Relaxed structures: In0.8125Al0.0625Ga0.125Sb/In0.8125Al0.0625Ga0.125As0.4375Sb0.5625 on In0.8125Al0.0625Ga0.125As0.4375Sb0.5625(001)

Each layer is strained to the substrate's lattice, and an alloy is one quasirandom cell.

Bulk In0.8125Al0.0625Ga0.125Sb, strained in its (001) plane (1 Al, 2 Ga, 13 In and 16 Sb atoms), relaxed in r2SCAN+rVV10:
32
Lattice="8.8487 0 0 0 8.8487 0 0 0 13.3041" pbc="T T T"
In 4.46 0.026 0.827
In 8.811 0.038 0.827
Ga 4.464 4.385 0.826
In 8.821 4.39 0.83
Sb 2.309 4.404 2.379
Sb 2.21 0.008 2.47
Sb 6.549 4.339 2.481
Sb 6.635 0.086 2.574
In 2.224 2.232 4.137
Al 6.618 2.234 4.128
In 2.228 6.607 4.128
In 6.624 6.613 4.125
Sb 4.511 2.215 5.74
Sb 8.758 2.228 5.717
Sb 4.437 6.637 5.845
Sb 8.839 6.628 5.822
In 4.458 0.038 7.489
In 8.81 0.04 7.488
In 4.459 4.389 7.487
In 8.812 4.39 7.486
Sb 2.221 0.009 9.149
Sb 2.212 4.414 9.126
Sb 6.634 4.334 9.235
Sb 6.62 0.102 9.26
In 2.232 2.226 10.84
Ga 6.612 2.235 10.84
In 2.241 6.62 10.839
In 6.616 6.628 10.832
Sb 8.753 2.215 12.386
Sb 4.514 2.296 12.477
Sb 8.842 6.639 12.493
Sb 4.442 6.539 12.584

Bulk In0.8125Al0.0625Ga0.125As0.4375Sb0.5625, strained in its (001) plane (1 Al, 7 As, 2 Ga, 13 In and 9 Sb atoms), relaxed in r2SCAN+rVV10:
32
Lattice="8.8487 0 0 0 8.8487 0 0 0 12.4817" pbc="T T T"
In 4.378 0.008 0.612
In 0.032 0.13 0.727
In 4.311 4.395 0.708
Al 0.146 4.279 0.805
Sb 6.707 4.379 2.203
Sb 6.604 0.032 2.316
As 2.157 4.274 2.288
Sb 2.236 0.114 2.402
In 2.18 6.495 3.755
Ga 2.271 2.329 3.877
In 6.682 6.59 3.9
In 6.539 2.254 4.011
As 4.259 2.259 5.379
Sb 0.125 2.314 5.481
Sb 4.378 6.629 5.456
Sb 0.067 6.533 5.574
In 4.293 0.138 6.994
In 4.309 4.321 7.02
In 0.122 0.025 7.113
Ga 0.133 4.396 7.116
Sb 6.708 4.382 8.509
Sb 6.607 0.048 8.634
As 2.15 4.399 8.558
As 2.241 0.039 8.665
In 2.264 6.612 10.047
In 2.192 2.252 10.139
In 6.564 6.584 10.224
In 6.674 2.275 10.32
As 4.381 2.24 11.649
As 4.353 6.595 11.674
As 0.065 2.333 11.754
Sb 0.059 6.531 11.796

A superlattice of the two layers (4 Al, 9 As, 6 Ga, 38 In and 39 Sb atoms), relaxed in r2SCAN:
96
Lattice="8.8487 0 0 0 8.8487 0 0 0 38.6788" pbc="T T T"
In 4.371 0.121 0.726
Ga 4.391 4.305 0.815
In 0.018 0.053 0.852
In 8.823 4.379 0.91
Sb 2.303 4.409 2.441
Sb 6.587 0.121 2.469
Sb 6.495 4.291 2.459
Sb 2.233 8.843 2.511
In 6.582 6.63 4.027
Al 6.6 2.207 4.113
In 2.217 2.223 4.16
In 2.247 6.606 4.172
Sb 4.511 2.203 5.743
Sb 8.736 2.215 5.705
Sb 4.469 6.636 5.846
Sb 8.79 6.629 5.765
In 4.46 0.034 7.487
In 8.793 0.022 7.46
In 4.466 4.383 7.478
In 8.795 4.398 7.452
Sb 2.204 4.414 9.099
Sb 2.209 8.848 9.117
Sb 6.622 0.097 9.244
Sb 6.635 4.33 9.225
In 2.237 2.215 10.812
Ga 6.612 2.227 10.82
In 2.246 6.622 10.816
In 6.618 6.627 10.81
Sb 8.752 2.203 12.355
Sb 4.523 2.274 12.463
Sb 8.844 6.644 12.461
Sb 4.449 6.559 12.562
In 8.789 0.034 14.107
Ga 4.478 4.391 14.078
In 8.819 4.389 14.08
In 4.495 0.02 14.161
Sb 2.316 4.391 15.6
Sb 2.193 0.007 15.733
Sb 6.558 4.353 15.737
Sb 6.672 0.057 15.934
In 2.205 6.583 17.339
In 2.23 2.243 17.373
Al 6.649 2.277 17.401
In 6.663 6.555 17.488
Sb 4.514 2.226 18.966
Sb 8.795 2.365 18.992
Sb 4.377 6.617 19.079
Sb 0.072 6.496 19.163
In 0.007 0.068 20.592
In 4.437 0.035 20.681
In 4.337 4.379 20.733
Al 0.127 4.353 20.769
Sb 6.726 4.4 22.22
Sb 6.674 0.02 22.331
Sb 2.193 0.136 22.326
As 2.146 4.275 22.251
In 2.177 6.517 23.704
Ga 2.242 2.326 23.845
In 6.694 6.594 23.929
In 6.568 2.255 24
As 4.259 2.259 25.332
Sb 4.362 6.637 25.431
Sb 0.132 2.321 25.484
Sb 0.093 6.534 25.565
In 4.294 0.147 26.967
In 4.306 4.32 26.988
In 0.129 0.026 27.098
Ga 0.14 4.402 27.109
As 2.153 4.399 28.541
Sb 6.711 4.385 28.49
As 2.247 0.043 28.641
Sb 6.61 0.05 28.611
In 2.257 6.617 30.019
In 2.188 2.251 30.114
In 6.578 6.589 30.204
In 6.686 2.274 30.304
As 4.377 2.25 31.608
As 4.351 6.591 31.625
As 0.078 2.317 31.752
Sb 0.07 6.549 31.794
In 4.362 0.007 33.019
In 4.298 4.402 33.149
In 0.058 0.134 33.256
Al 0.165 4.281 33.258
Sb 6.704 4.378 34.61
Sb 6.553 0.043 34.741
As 2.167 4.292 34.761
Sb 2.302 0.109 34.903
In 2.209 6.488 36.28
In 6.619 6.587 36.288
In 6.483 2.271 36.419
Ga 2.318 2.35 36.355
Sb 0.089 2.246 37.815
As 4.288 2.36 37.926
Sb 4.419 6.502 37.996
Sb 8.832 6.616 37.95
